Relaxed surfaces of Pt2KFr3Sb3Bi (Pm)

Miller indices refer to the conventional cell with roughly a = 7.6 Å, b = 6.8 Å, c = 8.3 Å, beta = 117.4°. A slab's termination, or an adsorbate's site, needn't be the most stable one. Unless it was free, the lattice is the bulk crystal's, which may come from another functional.

A (100) slab (2 Bi, 6 Fr, 2 K, 4 Pt and 6 Sb atoms), relaxed in r2SCAN+rVV10 with the first 6 atoms held:
20
Lattice="6.888 0 0 0 8.1795 0 0 0 28.9165" pbc="T T F"
K 0 5.703 12.308
Sb 3.444 7.4 13.085
Fr 3.444 3.082 13.723
Fr 0 0.226 15.194
Bi 0 4.056 16.011
Fr 3.444 6.018 16.601
Fr 0 5.072 8.687
Bi 0 0.657 9.177
Fr 3.444 2.384 9.373
Sb 3.444 6.393 10.43
Pt 1.726 0.091 11.302
Pt 5.162 0.091 11.302
Sb 0 2.041 11.722
Sb 3.444 1.521 17.194
Pt 1.782 3.409 18.073
Pt 5.106 3.409 18.073
Sb 0 5.247 18.685
K 0 1.098 19.259
Sb 3.444 2.36 19.862
Fr 3.444 6.128 20.5

A (10-1) slab (2 Bi, 6 Fr, 2 K, 4 Pt and 6 Sb atoms), relaxed in r2SCAN+rVV10 with the first 7 atoms held:
20
Lattice="6.888 0 0 0 8.3376 0 0 0 28.6231" pbc="T T F"
Sb 3.444 6.292 11.53
Fr 3.444 2.617 12.403
Sb 0 0.662 13.05
Fr 0 5.135 13.559
Fr 3.444 7.974 15.064
Sb 3.444 4.166 15.902
K 0 2.295 16.407
Fr 3.444 3.217 8.574
Sb 3.444 7.765 9.15
K 0 6.407 9.455
Bi 0 1.926 10.39
Pt 1.762 8.267 11.223
Pt 5.126 8.267 11.223
Bi 0 6.852 17.119
Pt 1.696 4.745 17.827
Pt 5.192 4.745 17.827
Sb 3.444 2.859 18.402
Fr 3.444 7.17 19.566
Sb 0 5.533 19.694
Fr 0 1.783 20.105

A (001) slab (2 Bi, 6 Fr, 2 K, 4 Pt and 6 Sb atoms), relaxed in r2SCAN+rVV10 with the first 8 atoms held:
20
Lattice="6.888 0 0 0 7.6494 0 0 0 29.7002" pbc="T T F"
Sb 3.444 6.252 12.632
Sb 3.444 1.396 12.861
Fr 0 3.732 12.904
K 0 7.592 14.032
Fr 3.444 3.924 15.668
Fr 3.444 0.038 17.009
Sb 0 5.428 17.074
Bi 0 2.52 17.16
Fr 3.444 7.553 8.23
Sb 0 1.439 9.746
Fr 3.444 3.674 9.841
Bi 0 6.188 9.831
Pt 1.751 0.174 11.261
Pt 5.137 0.174 11.261
Pt 1.751 4.184 18.613
Pt 5.137 4.184 18.613
Sb 3.444 2.603 19.996
Fr 0 0.007 20.14
Sb 3.444 5.404 20.233
K 0 3.818 21.157

A (20-1) slab (3 Bi, 9 Fr, 3 K, 6 Pt and 9 Sb atoms), relaxed in r2SCAN+rVV10 with the first 10 atoms held:
30
Lattice="6.888 0 0 0 14.6399 0 0 0 27.2564" pbc="T T F"
Sb 3.444 5.925 12.186
Bi 0 8.715 12.174
Fr 3.444 1.515 13.519
K 0 4.493 13.494
Fr 0 12.942 13.484
Fr 3.444 10.174 13.612
Pt 1.723 7.215 13.783
Pt 5.165 7.215 13.783
Sb 3.444 5.63 14.974
Sb 0 8.734 15.083
Bi 0 1.309 8.392
Sb 3.444 13.432 8.452
Fr 3.444 2.903 9.198
K 0 12.334 9.195
Fr 3.444 9.298 9.845
Fr 0 5.425 9.972
Pt 1.785 0.085 10.135
Pt 5.103 0.085 10.135
Sb 0 1.622 11.31
Sb 3.444 13.021 11.258
Bi 0 1.603 15.668
Sb 3.444 13.037 15.818
Pt 1.807 0.059 17.089
Pt 5.081 0.059 17.089
Fr 0 5.39 17.091
Fr 3.444 9.111 17.252
K 0 12.213 17.632
Fr 3.444 2.839 18.135
Sb 0 1.269 18.572
Sb 3.444 13.287 18.636

A (101) slab (3 Bi, 9 Fr, 3 K, 6 Pt and 9 Sb atoms), relaxed in r2SCAN+rVV10 with the first 13 atoms held:
30
Lattice="6.888 0 0 0 13.4654 0 0 0 30.9035" pbc="T T F"
Sb 3.444 0.32 12.934
Bi 0 5.971 12.997
K 0 11.929 13.128
Fr 0 2.257 14.239
Sb 0 8.459 14.505
Pt 1.723 6.556 15.118
Pt 5.165 6.556 15.118
Sb 3.444 4.521 15.381
Fr 3.444 10.391 15.678
Fr 3.444 0.916 16.664
Sb 3.444 6.741 17.092
Bi 0 12.392 17.154
K 0 4.884 17.285
Fr 3.444 0.564 7.839
Bi 0 12.566 9.255
Sb 0 1.979 10.158
Pt 1.807 0.269 10.925
Pt 5.081 0.269 10.925
Sb 3.444 11.594 11.15
Fr 3.444 3.785 11.312
Fr 3.444 7.895 12.221
Fr 0 8.585 18.197
Sb 0 1.482 18.598
Pt 1.723 13.049 19.286
Pt 5.165 13.049 19.286
Fr 3.444 3.447 19.632
Sb 3.444 11.014 19.617
K 0 11.117 21.047
Sb 3.444 13.283 21.288
Fr 0 1.388 22.335

A (301) slab (6 Bi, 18 Fr, 6 K, 12 Pt and 18 Sb atoms), relaxed in r2SCAN+rVV10 with the first 30 atoms held:
60
Lattice="6.888 0 0 0 28.7811 0 0 0 32.3761" pbc="T T F"
Sb 3.444 10.966 14.103
K 0 18.71 14.086
Fr 3.444 24.445 14.138
Bi 0 5.099 14.185
Fr 0 1.184 14.301
Fr 3.444 7.145 14.291
Pt 1.723 12.991 14.439
Pt 5.165 12.991 14.439
Sb 0 14.99 14.402
Sb 3.444 20.543 14.437
Sb 3.444 3.022 16.048
K 0 10.765 16.031
Fr 3.444 16.501 16.083
Bi 0 25.935 16.13
Fr 0 22.02 16.246
Fr 3.444 27.981 16.236
Sb 0 7.045 16.347
Pt 1.723 5.046 16.384
Pt 5.165 5.046 16.384
Sb 3.444 12.598 16.382
K 0 2.82 17.976
Fr 3.444 8.556 18.028
Sb 3.444 23.858 17.993
Bi 0 17.99 18.075
Fr 0 14.076 18.191
Fr 3.444 20.036 18.181
Sb 3.444 4.653 18.327
Pt 1.723 25.883 18.329
Pt 5.165 25.883 18.329
Sb 0 27.881 18.292
Fr 3.444 1.556 7.807
Bi 0 28.603 8.686
Fr 3.444 22.893 9.821
Sb 3.444 26.969 10.172
Sb 0 2.161 10.511
Bi 0 20.688 10.584
Pt 1.831 0.298 10.68
Pt 5.057 0.298 10.68
K 0 26.522 11.685
Fr 3.444 14.898 11.898
Fr 3.444 3.496 12.014
Sb 3.444 19.089 12.011
Bi 0 12.775 12.383
Pt 1.827 21.187 12.519
Pt 5.061 21.187 12.519
Sb 0 23.042 12.47
Sb 3.444 28.383 12.627
K 0 23.553 19.585
Fr 3.444 0.65 19.847
Fr 0 5.972 19.923
Sb 3.444 15.974 20.082
Sb 0 20.034 20.181
Pt 1.722 18.015 20.308
Pt 5.166 18.015 20.308
Sb 3.444 25.478 20.319
K 0 15.735 21.581
Fr 3.444 21.607 21.775
Fr 0 26.654 21.869
Sb 3.444 17.7 22.308
Fr 0 18.988 23.76
